Relaxed structures: Fm-3m Cu(110) on Fm-3m ZrO2(110)

6 cells of Cu(110) on 3 of ZrO2(110), with [1-11] along [1-1-2]; the film is strained by +0.7% and +0.7% in the plane and −0.3% along its normal. The learned potential PET-MAD placed the film on the substrate, for up to three pairs of terminations. DFT then relaxed up to 6 Å on each side of the interface, with the rest of the substrate held and the rest of the film rigid, and the same atoms of each slab alone.

The interface (Cu60O66Zr33), relaxed in r2SCAN+rVV10:
159
Lattice="3.5926 5.0807 0 -7.1852 5.0807 0 0 0 44.8" pbc="T T F"
O -5.389 3.863 6.849
O -1.797 3.863 6.849
O 1.796 3.863 6.849
O -5.389 6.308 6.849
O -1.796 6.308 6.849
O 1.797 6.308 6.849
Zr -3.592 5.079 7.113
Zr 0.001 5.079 7.113
Zr -3.592 10.16 7.113
Zr -1.795 2.539 8.503
Zr -5.387 7.62 8.503
Zr -1.795 7.62 8.503
O 0.001 1.272 8.686
O -3.591 3.796 8.685
O 0.002 3.796 8.685
O -3.592 6.353 8.686
O 0.001 6.353 8.686
O -3.591 8.877 8.685
O -1.796 1.271 10.479
O -5.389 3.819 10.48
O -1.796 3.819 10.48
O 1.797 3.819 10.48
O -5.388 6.352 10.479
O -1.796 6.352 10.479
Zr 0 0 10.553
Zr -3.593 5.081 10.553
Zr 0 5.081 10.553
O 0 1.27 12.268
Zr -1.796 2.54 12.268
Zr 1.796 2.54 12.268
O -3.593 3.81 12.268
O 0 3.81 12.268
O -3.593 6.351 12.268
O 0 6.351 12.268
Zr -1.796 7.621 12.268
O -3.593 8.891 12.268
Zr 0 0 14.064
O -1.796 1.27 14.064
O -5.389 3.811 14.064
O -1.796 3.811 14.064
O 1.796 3.81 14.064
Zr -3.593 5.081 14.064
Zr 0 5.081 14.064
O -5.389 6.351 14.064
O -1.796 6.351 14.064
O 0 1.27 15.861
Zr -1.796 2.54 15.861
Zr 1.796 2.54 15.861
O -3.593 3.81 15.861
O 0 3.81 15.861
O -3.593 6.351 15.861
O 0 6.351 15.861
Zr -1.796 7.621 15.861
O -3.593 8.891 15.861
Zr 0 0 17.657
O -1.796 1.27 17.657
O -5.389 3.811 17.657
O -1.796 3.811 17.657
O 1.796 3.81 17.657
Zr -3.593 5.081 17.657
Zr 0 5.081 17.657
O -5.389 6.351 17.657
O -1.796 6.351 17.657
O 0 1.27 19.453
Zr -1.796 2.54 19.453
Zr 1.796 2.54 19.453
O -3.593 3.81 19.453
O 0 3.81 19.453
O -3.593 6.351 19.453
O 0 6.351 19.453
Zr -1.796 7.621 19.453
O -3.593 8.891 19.453
Zr -0.012 0.014 21.204
O -1.782 3.986 21.219
O 1.784 4.011 21.185
Zr -3.584 5.127 21.205
Zr -0.001 5.088 21.196
O -1.843 6.523 21.232
O -1.777 1.441 21.296
O -5.391 3.978 21.309
O -5.358 6.536 21.274
O -0.102 6.257 23.013
O -3.688 8.756 23.046
O 0.083 1.147 23.059
Zr -1.769 2.497 23.143
O -3.514 3.673 23.053
O 0.021 3.697 23.066
O -3.575 6.223 23.08
Zr -1.807 7.613 23.137
Zr -5.391 7.534 23.258
O -5.395 3.889 24.709
Zr -3.567 4.977 24.705
Zr -0.01 5.084 24.678
O 1.773 6.313 24.723
Zr -3.616 10.08 24.687
O -1.747 3.837 24.945
O -1.819 6.367 24.936
O 1.75 3.854 24.965
O -5.326 6.332 24.96
Cu -2.323 6.809 26.831
Cu -1.257 3.361 26.853
Cu 1.362 4.099 26.942
Cu -4.934 6.107 26.921
Cu -3.585 2.536 27.042
Cu 0.016 0.027 27.309
Cu -3.053 4.737 28.021
Cu -0.535 5.436 28.035
Cu -5.345 3.822 28.141
Cu 0.521 2.192 28.219
Cu 1.769 6.358 28.162
Cu -4.092 8.007 28.211
Cu -1.252 3.439 29.349
Cu -2.335 6.741 29.336
Cu -3.59 2.551 29.428
Cu 1.238 4.242 29.394
Cu -4.823 5.944 29.378
Cu 0.004 0.011 29.598
Cu -3.01 4.683 30.623
Cu -0.581 5.502 30.627
Cu -1.798 1.304 30.673
Cu 0.586 2.161 30.689
Cu -4.174 8.019 30.685
Cu -1.791 8.877 30.664
Cu -3.592 2.552 31.896
Cu -1.206 3.42 31.881
Cu 1.203 4.253 31.889
Cu -4.794 5.927 31.885
Cu -2.386 6.764 31.878
Cu 0.002 0.009 31.962
Cu -1.795 1.281 33.156
Cu 0.6 2.127 33.156
Cu -5.388 3.821 33.156
Cu -2.993 4.668 33.156
Cu -0.598 5.514 33.156
Cu -4.191 8.055 33.156
Cu 0.002 0.011 34.387
Cu -3.591 2.551 34.387
Cu -1.196 3.398 34.387
Cu 1.199 4.245 34.387
Cu -4.788 5.938 34.387
Cu -2.393 6.785 34.387
Cu -1.791 1.283 35.615
Cu 0.604 2.129 35.615
Cu -5.383 3.823 35.615
Cu -2.988 4.67 35.615
Cu -0.593 5.517 35.615
Cu -4.186 8.057 35.615
Cu 0.004 0.01 36.911
Cu -3.589 2.551 36.911
Cu -1.194 3.398 36.911
Cu 1.201 4.244 36.911
Cu -4.786 5.938 36.911
Cu -2.391 6.785 36.911
Cu -1.794 1.28 38.034
Cu 0.601 2.127 38.034
Cu -5.387 3.821 38.034
Cu -2.992 4.667 38.034
Cu -0.597 5.514 38.034
Cu -4.189 8.055 38.034

The strained slab of Fm-3m Cu(110) alone (Cu60), relaxed in r2SCAN+rVV10:
60
Lattice="3.5926 5.0807 0 -7.1852 5.0807 0 0 0 24" pbc="T T F"
Cu -0.008 0.011 6.468
Cu -3.601 2.551 6.468
Cu -1.206 3.398 6.468
Cu 1.189 4.245 6.468
Cu -4.798 5.938 6.468
Cu -2.403 6.785 6.468
Cu -1.804 1.281 7.587
Cu 0.591 2.128 7.587
Cu -5.397 3.821 7.587
Cu -3.002 4.668 7.587
Cu -0.607 5.515 7.587
Cu -4.199 8.055 7.587
Cu -0.008 0.011 8.893
Cu -3.6 2.551 8.893
Cu -1.205 3.398 8.893
Cu 1.19 4.245 8.893
Cu -4.798 5.938 8.894
Cu -2.403 6.785 8.893
Cu -1.805 1.281 10.124
Cu 0.59 2.128 10.124
Cu -5.397 3.821 10.124
Cu -3.002 4.668 10.124
Cu -0.607 5.515 10.124
Cu -4.2 8.055 10.124
Cu -0.009 0.01 11.371
Cu -3.602 2.551 11.371
Cu -1.207 3.397 11.371
Cu 1.188 4.244 11.371
Cu -4.799 5.938 11.371
Cu -2.404 6.785 11.371
Cu -1.806 1.28 12.62
Cu 0.589 2.127 12.62
Cu -5.399 3.821 12.62
Cu -3.003 4.668 12.62
Cu -0.608 5.514 12.62
Cu -4.201 8.055 12.62
Cu -0.009 0.011 13.851
Cu -3.601 2.551 13.851
Cu -1.206 3.398 13.851
Cu 1.189 4.244 13.851
Cu -4.799 5.938 13.851
Cu -2.404 6.785 13.851
Cu -1.801 1.282 15.08
Cu 0.594 2.129 15.08
Cu -5.394 3.823 15.08
Cu -2.999 4.67 15.08
Cu -0.604 5.516 15.08
Cu -4.196 8.057 15.08
Cu -0.007 0.01 16.376
Cu -3.599 2.551 16.376
Cu -1.204 3.397 16.376
Cu 1.191 4.244 16.376
Cu -4.797 5.938 16.376
Cu -2.402 6.785 16.376
Cu -1.805 1.28 17.498
Cu 0.59 2.127 17.498
Cu -5.397 3.821 17.498
Cu -3.002 4.667 17.498
Cu -0.607 5.514 17.498
Cu -4.2 8.054 17.498
